Relaxed structures: C2/m NbSb2(10-1) on Pnma NdGaO3(110)

3 cells of NbSb2(10-1) on 2 of NdGaO3(110), with [101] along [1-10]; the film is strained by +0.2% and −1.2% in the plane and +0.4% along its normal. The learned potential PET-MAD placed the film on the substrate, for up to three pairs of terminations. DFT then relaxed up to 6 Å on each side of the interface, with the rest of the substrate held and the rest of the film rigid, and the same atoms of each slab alone.

The interface (36 Ga, 18 Nb, 36 Nd, 108 O and 36 Sb atoms), relaxed in r2SCAN+rVV10:
234
Lattice="0 9.4709 0 -10.8459 0 0 0 0 46.08" pbc="T T F"
O -8.22 8.826 6.594
O -2.797 8.826 6.594
Nd -8.03 1.594 6.959
Nd -2.607 1.594 6.959
O -5.618 1.538 7.163
O -0.195 1.538 7.163
O -7.177 3.821 7.322
O -1.754 3.821 7.322
Ga -8.112 7.979 8.129
Ga -2.689 7.979 8.129
Ga -5.59 3.187 8.157
Ga -0.167 3.187 8.157
O -9.249 2.389 8.86
O -3.826 2.389 8.86
Nd -10.787 0.197 9.13
Nd -5.364 0.197 9.13
O -6.964 6.921 9.089
O -1.541 6.921 9.089
O -9.611 7.53 9.149
O -4.188 7.53 9.149
O -7.791 0.134 9.185
O -2.368 0.134 9.185
O -10.48 4.743 9.168
O -5.057 4.743 9.168
Nd -8.077 4.691 9.265
Nd -2.655 4.691 9.265
O -6.559 2.499 9.655
O -1.136 2.499 9.655
Ga -10.831 6.382 10.138
Ga -5.408 6.382 10.138
Ga -8.137 1.701 10.392
Ga -2.714 1.701 10.392
O -9.669 0.795 11.127
O -4.246 0.795 11.127
Nd -8.146 8.044 11.289
Nd -2.723 8.044 11.289
O -8.479 3.314 11.421
O -3.056 3.314 11.421
O -6.642 5.38 11.391
O -1.219 5.38 11.391
O -9.352 5.946 11.447
O -3.929 5.946 11.447
O -5.744 7.997 11.399
O -0.321 7.997 11.399
Nd -5.439 3.243 11.597
Nd -0.016 3.243 11.597
O -6.981 0.953 11.792
O -1.558 0.953 11.792
Ga -5.423 0.12 12.574
Ga 0 0.12 12.574
Ga -8.134 4.855 12.574
Ga -2.712 4.855 12.574
O -9.28 8.648 13.327
O -3.857 8.648 13.327
Nd -10.79 6.565 13.495
Nd -5.367 6.565 13.495
O -10.412 1.743 13.617
O -4.989 1.743 13.617
O -6.989 3.662 13.678
O -1.566 3.662 13.678
O -9.7 4.45 13.71
O -4.277 4.45 13.71
O -7.701 6.369 13.771
O -2.278 6.369 13.771
Nd -8.078 1.547 13.892
Nd -2.655 1.547 13.892
O -6.569 8.935 14.061
O -1.146 8.935 14.061
Ga -5.423 3.257 14.813
Ga 0 3.257 14.813
Ga -8.134 7.992 14.813
Ga -2.712 7.992 14.813
O -9.7 7.05 15.566
O -4.277 7.05 15.566
Nd -8.191 4.967 15.735
Nd -2.768 4.967 15.735
O -8.568 0.145 15.856
O -3.145 0.145 15.856
O -6.569 2.064 15.917
O -1.146 2.064 15.917
O -9.28 2.851 15.949
O -3.857 2.851 15.949
O -5.857 4.77 16.01
O -0.434 4.77 16.01
Nd -5.479 9.419 16.132
Nd -0.056 9.419 16.132
O -6.989 7.336 16.3
O -1.566 7.336 16.3
Ga -8.134 1.658 17.053
Ga -2.712 1.658 17.053
Ga -5.423 6.394 17.053
Ga 0 6.394 17.053
O -9.28 5.451 17.805
O -3.857 5.451 17.805
Nd -10.79 3.369 17.974
Nd -5.367 3.369 17.974
O -10.412 8.017 18.096
O -4.989 8.017 18.096
O -6.989 0.465 18.156
O -1.566 0.465 18.156
O -9.7 1.253 18.189
O -4.277 1.253 18.189
O -7.701 3.172 18.249
O -2.278 3.172 18.249
Nd -8.078 7.821 18.371
Nd -2.655 7.821 18.371
O -6.569 5.738 18.54
O -1.146 5.738 18.54
Ga -5.423 0.06 19.292
Ga 0 0.06 19.292
Ga -8.134 4.795 19.292
Ga -2.712 4.795 19.292
O -9.7 3.853 20.044
O -4.277 3.853 20.044
Nd -8.191 1.77 20.213
Nd -2.768 1.77 20.213
O -8.568 6.419 20.335
O -3.145 6.419 20.335
O -6.569 8.338 20.396
O -1.146 8.338 20.396
O -9.28 9.125 20.428
O -3.857 9.125 20.428
O -5.857 1.573 20.489
O -0.434 1.573 20.489
Nd -5.479 6.222 20.61
Nd -0.056 6.222 20.61
O -6.989 4.139 20.779
O -1.566 4.139 20.779
Ga -5.417 3.211 21.521
Ga -0.019 3.2 21.545
Ga -8.138 7.929 21.507
Ga -2.709 7.928 21.535
O -9.301 2.295 22.259
O -3.86 2.308 22.304
Nd -5.393 0.127 22.409
Nd -10.794 0.113 22.452
O -7.734 0.021 22.625
O -10.459 4.833 22.606
O -5.002 4.809 22.64
O -6.959 6.753 22.622
O -1.548 6.777 22.645
O -9.68 7.476 22.632
O -4.255 7.519 22.673
O -2.273 9.466 22.707
Nd -8.125 4.676 22.767
Nd -2.638 4.672 22.874
O -6.627 2.564 22.957
O -1.16 2.554 23.059
Ga -8.187 1.627 23.695
Ga -2.683 1.602 23.741
Ga -0.022 6.35 23.909
Ga -5.408 6.381 23.898
O -4.257 0.712 24.386
O -9.706 0.684 24.452
Nd -8.217 8.104 24.566
Nd -2.714 8.079 24.68
O -8.596 3.224 24.845
O -5.913 7.994 24.834
O -0.375 8.021 24.817
Nd -5.442 3.077 24.884
O -3.141 3.206 24.943
O -6.59 5.125 24.865
O -1.206 5.165 24.878
O -3.76 5.937 24.859
O -9.215 5.963 24.891
O -7.037 0.963 25.136
Nd -0.128 2.986 25.167
O -1.633 0.95 25.348
Ga -5.404 0.085 25.751
Ga -8.15 4.817 25.802
Ga -2.723 4.814 26.038
Ga -10.759 9.446 26.037
O -8.803 8.75 26.704
O -3.889 8.811 26.666
O -5.268 1.696 26.806
O -10.296 1.593 26.933
O -1.537 3.608 27.071
Nd -8.069 1.569 27.156
Nd -2.97 1.634 27.217
O -8.104 3.948 27.375
Sb -4.429 4.644 28.306
Sb -0.98 8.338 28.385
Sb -8.241 8.001 28.55
Sb -4.457 8.309 28.587
Sb -0.962 4.459 28.889
Sb -8.165 4.61 29.31
Nb -6.113 6.394 29.733
Nb -2.727 6.449 29.771
Nb -10.174 6.449 29.865
Nb -6.42 9.36 30.346
Nb -9.983 9.362 30.377
Nb -2.728 9.441 30.417
Sb -4.574 2.18 30.553
Sb -8.195 2.128 30.729
Sb -0.928 2.166 30.669
Sb -8.161 7.61 31.694
Sb -4.542 7.652 31.72
Sb -0.991 7.667 31.759
Sb -10.009 4.954 32.307
Sb -6.354 4.97 32.291
Sb -2.76 4.961 32.28
Sb -9.995 0.987 33.03
Sb -6.339 0.998 32.981
Sb -2.785 1.034 33.015
Nb -8.175 3.106 33.544
Nb -4.571 3.124 33.546
Nb -0.952 3.109 33.557
Nb -8.18 6.186 34.246
Nb -4.565 6.186 34.246
Nb -0.95 6.186 34.246
Sb -9.987 8.29 34.828
Sb -6.372 8.29 34.828
Sb -2.756 8.29 34.828
Sb -9.988 4.381 35.542
Sb -6.373 4.381 35.542
Sb -2.758 4.381 35.542
Sb -8.18 1.67 36.152
Sb -4.565 1.67 36.152
Sb -0.949 1.67 36.152
Sb -8.176 7.123 37.141
Sb -4.56 7.123 37.141
Sb -0.945 7.123 37.141
Nb -9.987 9.368 37.466
Nb -6.372 9.368 37.466
Nb -2.757 9.368 37.466
Nb -9.99 2.925 38.007
Nb -6.375 2.925 38.007
Nb -2.76 2.925 38.007
Sb -8.174 4.896 38.953
Sb -4.559 4.896 38.953
Sb -0.944 4.896 38.953
Sb -8.178 1.062 39.442
Sb -4.563 1.062 39.442
Sb -0.947 1.062 39.442

The strained slab of C2/m NbSb2(10-1) alone (18 Nb and 36 Sb atoms), relaxed in r2SCAN+rVV10:
54
Lattice="0 9.4709 0 -10.8459 0 0 0 0 25.6" pbc="T T F"
Sb -8.18 8.312 7.339
Sb -4.565 8.312 7.339
Sb -0.95 8.312 7.339
Sb -8.18 4.463 7.835
Sb -4.565 4.463 7.835
Sb -0.95 4.463 7.835
Nb -9.988 6.445 8.649
Nb -6.373 6.445 8.649
Nb -2.757 6.445 8.649
Nb -9.988 0.031 9.226
Nb -6.373 0.031 9.226
Nb -2.757 0.031 9.226
Sb -8.18 2.236 9.616
Sb -4.565 2.236 9.616
Sb -0.95 2.236 9.616
Sb -8.18 7.671 10.548
Sb -4.565 7.671 10.548
Sb -0.95 7.671 10.548
Sb -9.988 5.005 11.174
Sb -6.373 5.005 11.174
Sb -2.757 5.005 11.174
Sb -9.988 1.018 11.905
Sb -6.373 1.018 11.905
Sb -2.757 1.018 11.905
Nb -8.18 3.131 12.441
Nb -4.565 3.131 12.441
Nb -0.95 3.131 12.441
Nb -8.18 6.215 13.124
Nb -4.565 6.215 13.124
Nb -0.95 6.215 13.124
Sb -9.987 8.319 13.706
Sb -6.372 8.319 13.706
Sb -2.756 8.319 13.706
Sb -9.988 4.41 14.419
Sb -6.373 4.41 14.419
Sb -2.758 4.41 14.419
Sb -8.18 1.699 15.03
Sb -4.565 1.699 15.03
Sb -0.949 1.699 15.03
Sb -8.176 7.152 16.019
Sb -4.561 7.152 16.019
Sb -0.945 7.152 16.019
Nb -9.988 9.397 16.344
Nb -6.372 9.397 16.344
Nb -2.757 9.397 16.344
Nb -9.99 2.953 16.885
Nb -6.375 2.953 16.885
Nb -2.76 2.953 16.885
Sb -8.175 4.925 17.832
Sb -4.559 4.925 17.832
Sb -0.944 4.925 17.832
Sb -8.178 1.091 18.32
Sb -4.563 1.091 18.32
Sb -0.948 1.091 18.32

The interface (36 Ga, 18 Nb, 36 Nd, 108 O and 36 Sb atoms), relaxed in r2SCAN+rVV10:
234
Lattice="0 9.4709 0 -10.8459 0 0 0 0 46.08" pbc="T T F"
O -8.534 6.584 6.794
O -3.111 6.584 6.794
O -6.442 4.269 6.943
O -1.019 4.269 6.943
Nd -10.804 6.434 6.889
Nd -5.381 6.434 6.889
O -6.308 8.523 6.995
O -0.885 8.523 6.995
Ga -7.918 7.954 7.87
Ga -2.495 7.954 7.87
Ga -10.836 3.343 8.07
Ga -5.413 3.343 8.07
O -9.423 2.281 8.467
O -4 2.281 8.467
Nd -5.428 0.203 8.865
Nd -0.005 0.203 8.865
O -7.855 0.046 9.036
O -2.432 0.046 9.036
Nd -7.982 4.743 8.987
Nd -2.559 4.743 8.987
O -10.324 4.912 9.02
O -4.901 4.912 9.02
O -9.666 7.604 9
O -4.243 7.604 9
O -6.904 6.831 9.06
O -1.481 6.831 9.06
O -6.639 2.586 9.291
O -1.216 2.586 9.291
Ga -8.19 1.703 10.051
Ga -2.767 1.703 10.051
Ga -10.779 6.441 10.149
Ga -5.356 6.441 10.149
O -9.669 0.825 10.936
O -4.247 0.825 10.936
O -8.505 3.347 11.108
O -3.082 3.347 11.108
Nd -8.169 8.127 11.072
Nd -2.746 8.127 11.072
O -6.574 5.311 11.256
O -1.151 5.311 11.256
O -9.285 6.011 11.313
O -3.862 6.011 11.313
O -5.762 8.018 11.281
O -0.34 8.018 11.281
Nd -5.468 3.17 11.421
Nd -0.045 3.17 11.421
O -6.951 1.03 11.545
O -1.528 1.03 11.545
Ga -5.423 0.12 12.388
Ga 0 0.12 12.388
Ga -8.134 4.855 12.388
Ga -2.712 4.855 12.388
O -9.28 8.648 13.141
O -3.857 8.648 13.141
Nd -10.79 6.565 13.31
Nd -5.367 6.565 13.31
O -10.412 1.743 13.431
O -4.989 1.743 13.431
O -6.989 3.662 13.492
O -1.566 3.662 13.492
O -9.7 4.45 13.524
O -4.277 4.45 13.524
O -7.701 6.369 13.585
O -2.278 6.369 13.585
Nd -8.078 1.547 13.707
Nd -2.655 1.547 13.707
O -6.569 8.935 13.875
O -1.146 8.935 13.875
Ga -5.423 3.257 14.628
Ga 0 3.257 14.628
Ga -8.134 7.992 14.628
Ga -2.712 7.992 14.628
O -9.7 7.05 15.38
O -4.277 7.05 15.38
Nd -8.191 4.967 15.549
Nd -2.768 4.967 15.549
O -8.568 0.145 15.67
O -3.145 0.145 15.67
O -6.569 2.064 15.731
O -1.146 2.064 15.731
O -9.28 2.851 15.763
O -3.857 2.851 15.763
O -5.857 4.77 15.824
O -0.434 4.77 15.824
Nd -5.479 9.419 15.946
Nd -0.056 9.419 15.946
O -6.989 7.336 16.115
O -1.566 7.336 16.115
Ga -8.134 1.658 16.867
Ga -2.712 1.658 16.867
Ga -5.423 6.394 16.867
Ga 0 6.394 16.867
O -9.28 5.451 17.619
O -3.857 5.451 17.619
Nd -10.79 3.369 17.788
Nd -5.367 3.369 17.788
O -10.412 8.017 17.91
O -4.989 8.017 17.91
O -6.989 0.465 17.97
O -1.566 0.465 17.97
O -9.7 1.253 18.003
O -4.277 1.253 18.003
O -7.701 3.172 18.063
O -2.278 3.172 18.063
Nd -8.078 7.821 18.185
Nd -2.655 7.821 18.185
O -6.569 5.738 18.354
O -1.146 5.738 18.354
Ga -5.423 0.06 19.106
Ga 0 0.06 19.106
Ga -8.134 4.795 19.106
Ga -2.712 4.795 19.106
O -9.7 3.853 19.859
O -4.277 3.853 19.859
Nd -8.191 1.77 20.027
Nd -2.768 1.77 20.027
O -8.568 6.419 20.149
O -3.145 6.419 20.149
O -6.569 8.338 20.21
O -1.146 8.338 20.21
O -9.28 9.125 20.242
O -3.857 9.125 20.242
O -5.857 1.573 20.303
O -0.434 1.573 20.303
Nd -5.479 6.222 20.424
Nd -0.056 6.222 20.424
O -6.989 4.139 20.593
O -1.566 4.139 20.593
Ga -5.43 3.184 21.341
Ga -0.011 3.187 21.306
Ga -8.135 7.943 21.367
Ga -2.727 7.937 21.392
O -3.887 2.214 22.107
Nd -10.8 0.158 22.242
O -9.329 2.223 22.187
Nd -5.348 0.201 22.298
O -5.056 4.828 22.345
O -10.415 4.749 22.386
O -1.565 6.706 22.403
O -7.046 6.758 22.526
O -9.729 7.527 22.46
O -4.34 7.552 22.455
Nd -2.721 4.608 22.585
O -7.685 9.431 22.578
O -1.219 2.498 22.72
Nd -8.047 4.606 22.666
O -2.28 9.408 22.657
O -6.554 2.544 22.822
Ga -0.046 6.318 23.532
Ga -5.457 6.334 23.57
Ga -8.042 1.556 23.655
Ga -2.698 1.608 23.675
O -9.594 0.586 24.413
O -4.226 0.654 24.482
O -3.159 3.278 24.54
O -3.863 5.971 24.508
Nd -10.762 3.083 24.578
O -8.434 3.24 24.603
O -1.166 5.049 24.59
O -9.353 5.853 24.577
Nd -8.214 7.923 24.595
O -6.52 5.111 24.737
Nd -2.851 8.02 24.697
O -0.465 7.829 24.762
O -5.899 7.812 24.85
Nd -5.482 3.005 24.954
O -6.827 0.997 25.064
O -1.386 1.156 25.131
Ga -0.077 0.013 25.582
Ga -2.792 4.923 25.637
Ga -5.494 9.422 25.835
Ga -8.248 4.759 25.856
O -10.034 4.18 26.575
O -2.243 6.419 26.624
O -7.948 6.464 26.628
O -4.261 4.343 26.662
O -4.14 8.408 26.735
Nd -5.655 6.371 26.846
Nd -0.054 6.367 26.774
O -10.261 8.661 27.051
Sb -6.965 3.542 28.184
Sb -6.992 9.303 28.257
Sb -10.516 3.329 28.426
Sb -3.469 3.55 28.425
Sb -3.51 9.12 28.646
Sb -10.464 9.259 29.023
Nb -1.688 1.606 29.474
Nb -8.562 1.675 29.642
Nb -5.226 1.674 29.553
Nb -8.762 4.601 30.214
Nb -1.511 4.647 30.158
Nb -5.224 4.678 30.237
Sb -7 6.905 30.346
Sb -10.559 6.829 30.514
Sb -3.371 6.839 30.492
Sb -10.6 2.846 31.494
Sb -3.34 2.845 31.474
Sb -6.924 2.891 31.565
Sb -8.752 0.201 32.107
Sb -5.158 0.197 32.074
Sb -1.55 0.195 32.059
Sb -8.75 5.713 32.826
Sb -5.164 5.734 32.83
Sb -1.549 5.696 32.802
Nb -10.585 7.814 33.337
Nb -6.959 7.822 33.346
Nb -3.34 7.823 33.348
Nb -10.575 1.418 34.039
Nb -6.96 1.418 34.039
Nb -3.344 1.418 34.039
Sb -8.766 3.522 34.621
Sb -5.151 3.522 34.621
Sb -1.536 3.522 34.621
Sb -8.768 9.084 35.335
Sb -5.152 9.084 35.335
Sb -1.537 9.084 35.335
Sb -10.575 6.373 35.946
Sb -6.959 6.373 35.946
Sb -3.344 6.373 35.946
Sb -10.57 2.355 36.935
Sb -6.955 2.355 36.935
Sb -3.34 2.355 36.935
Nb -8.767 4.6 37.259
Nb -5.151 4.6 37.259
Nb -1.536 4.6 37.259
Nb -8.77 7.627 37.8
Nb -5.154 7.627 37.8
Nb -1.539 7.627 37.8
Sb -10.569 0.128 38.747
Sb -6.954 0.128 38.747
Sb -3.338 0.128 38.747
Sb -10.573 5.765 39.236
Sb -6.957 5.765 39.236
Sb -3.342 5.765 39.236
